Relaxed crystal structures

PbGe3Se4 (Pm-3m), relaxed in r2SCAN+rVV10:
{"group": "Pm-3m", "cell": {"a": 5.764}, "sites": [["Pb", "1a", 0, 0, 0], ["Ge", "3c", 0, 0.5, 0.5], ["Se", "3d", 0.5, 0, 0], ["Se", "1b", 0.5, 0.5, 0.5]]}

CaSnGe2Se4 (P4/mmm), relaxed in r2SCAN+rVV10:
{"group": "P4/mmm", "cell": {"a": 5.791, "c": 5.789}, "sites": [["Sn", "1a", 0, 0, 0], ["Ca", "1c", 0.5, 0.5, 0], ["Ge", "2e", 0, 0.5, 0.5], ["Se", "2f", 0, 0.5, 0], ["Se", "1b", 0, 0, 0.5], ["Se", "1d", 0.5, 0.5, 0.5]]}

PbGe3TeSe3 (Pm-3m), relaxed in r2SCAN+rVV10:
{"group": "Pm-3m", "cell": {"a": 5.846}, "sites": [["Pb", "1a", 0, 0, 0], ["Ge", "3c", 0, 0.5, 0.5], ["Se", "3d", 0.5, 0, 0], ["Te", "1b", 0.5, 0.5, 0.5]]}

CaSnGe6Se8 (Immm), relaxed in r2SCAN:
{"group": "Immm", "cell": {"a": 8.093, "b": 8.105, "c": 11.451}, "sites": [["Sn", "2a", 0, 0, 0], ["Ca", "2b", 0, 0.5, 0.5], ["Ge", "2c", 0.5, 0.5, 0], ["Ge", "2d", 0.5, 0, 0.5], ["Ge", "8k", 0.25, 0.25, 0.25], ["Se", "8n", 0.2522, 0.2598, 0], ["Se", "4i", 0, 0, 0.2557], ["Se", "4j", 0.5, 0, 0.2541]]}

CaSnGe6Se8 (Immm), relaxed in r2SCAN+rVV10:
{"group": "Immm", "cell": {"a": 8.053, "b": 8.067, "c": 11.396}, "sites": [["Sn", "2a", 0, 0, 0], ["Ca", "2b", 0, 0.5, 0.5], ["Ge", "2c", 0.5, 0.5, 0], ["Ge", "2d", 0.5, 0, 0.5], ["Ge", "8k", 0.25, 0.25, 0.25], ["Se", "8n", 0.2523, 0.2599, 0], ["Se", "4i", 0, 0, 0.2557], ["Se", "4j", 0.5, 0, 0.2541]]}

Ca2SnGe5Se8 (Cmmm), relaxed in r2SCAN+rVV10:
{"group": "Cmmm", "cell": {"a": 11.471, "b": 11.474, "c": 5.742}, "sites": [["Sn", "2a", 0, 0, 0], ["Ge", "2b", 0.5, 0, 0], ["Ca", "4h", 0.2506, 0, 0.5], ["Ge", "4j", 0, 0.2533, 0.5], ["Ge", "4e", 0.25, 0.25, 0], ["Se", "2d", 0, 0, 0.5], ["Se", "2c", 0.5, 0, 0.5], ["Se", "4g", 0.2561, 0, 0], ["Se", "4i", 0, 0.2566, 0], ["Se", "4f", 0.25, 0.25, 0.5]]}
